Relaxed crystal structures

CaCO3 (Ama2), relaxed in HSE06:
{"group": "Ama2", "cell": {"a": 8.456, "b": 6.499, "c": 4.556}, "sites": [["Ca", "4a", 0, 0, 0], ["C", "4b", 0.25, 0.3557, 0.0542], ["O", "4b", 0.25, 0.3998, 0.327], ["O", "8c", 0.1171, 0.3313, 0.9233]]}

BeCO3 (P3121), relaxed in HSE06:
{"group": "P3_121", "cell": {"a": 4.331, "c": 8.067}, "sites": [["Be", "3b", 0.1361, 0, "5/6"], ["C", "3a", 0.4473, 0, "1/3"], ["O", "3a", 0.1423, 0, "1/3"], ["O", "6c", 0.6788, 0.1872, 0.2277]]}

BeCO3 (Ama2), relaxed in HSE06:
{"group": "Ama2", "cell": {"a": 5.639, "b": 6.08, "c": 6.046}, "sites": [["Be", "4a", 0, 0, 0], ["C", "4b", 0.25, 0.2209, 0.2807], ["O", "4b", 0.25, 0.0618, 0.1334], ["O", "8c", 0.0525, 0.2906, 0.3455]]}

BeCO3 (P-6), relaxed in HSE06:
{"group": "P-6", "cell": {"a": 4.496, "c": 4.995}, "sites": [["C", "1a", 0, 0, 0], ["Be", "1c", "1/3", "2/3", 0], ["O", "3j", 0.2662, 0.2972, 0]]}

BeCO3 (Cc), relaxed in HSE06:
{"group": "Cc", "cell": {"a": 6.594, "b": 7.376, "c": 4.455, "beta": 95.14}, "sites": [["Be", "4a", 0, 0.1061, 0], ["C", "4a", 0.16, 0.7766, 0.0371], ["O", "4a", 0.0498, 0.8963, 0.8704], ["O", "4a", 0.148, 0.7741, 0.3159], ["O", "4a", 0.2727, 0.6716, 0.9062]]}

BeSiO3 (Ama2), relaxed in HSE06:
{"group": "Ama2", "cell": {"a": 4.883, "b": 6.315, "c": 7.882}, "sites": [["Be", "4a", 0, 0, 0], ["Si", "4b", 0.25, 0.1335, 0.3183], ["O", "4b", 0.25, 0.1182, 0.1119], ["O", "4b", 0.25, 0.3716, 0.395], ["O", "4a", 0, 0, 0.3927]]}

BeCO3 (Cc), relaxed in HSE06:
{"group": "Cc", "cell": {"a": 7.823, "b": 4.452, "c": 5.239, "beta": 92.1}, "sites": [["Be", "4a", 0, 0.1819, 0], ["C", "4a", 0.1701, 0.6968, 0.9034], ["O", "4a", 0.0427, 0.8779, 0.8223], ["O", "4a", 0.1419, 0.4237, 0.9356], ["O", "4a", 0.3146, 0.811, 0.9391]]}
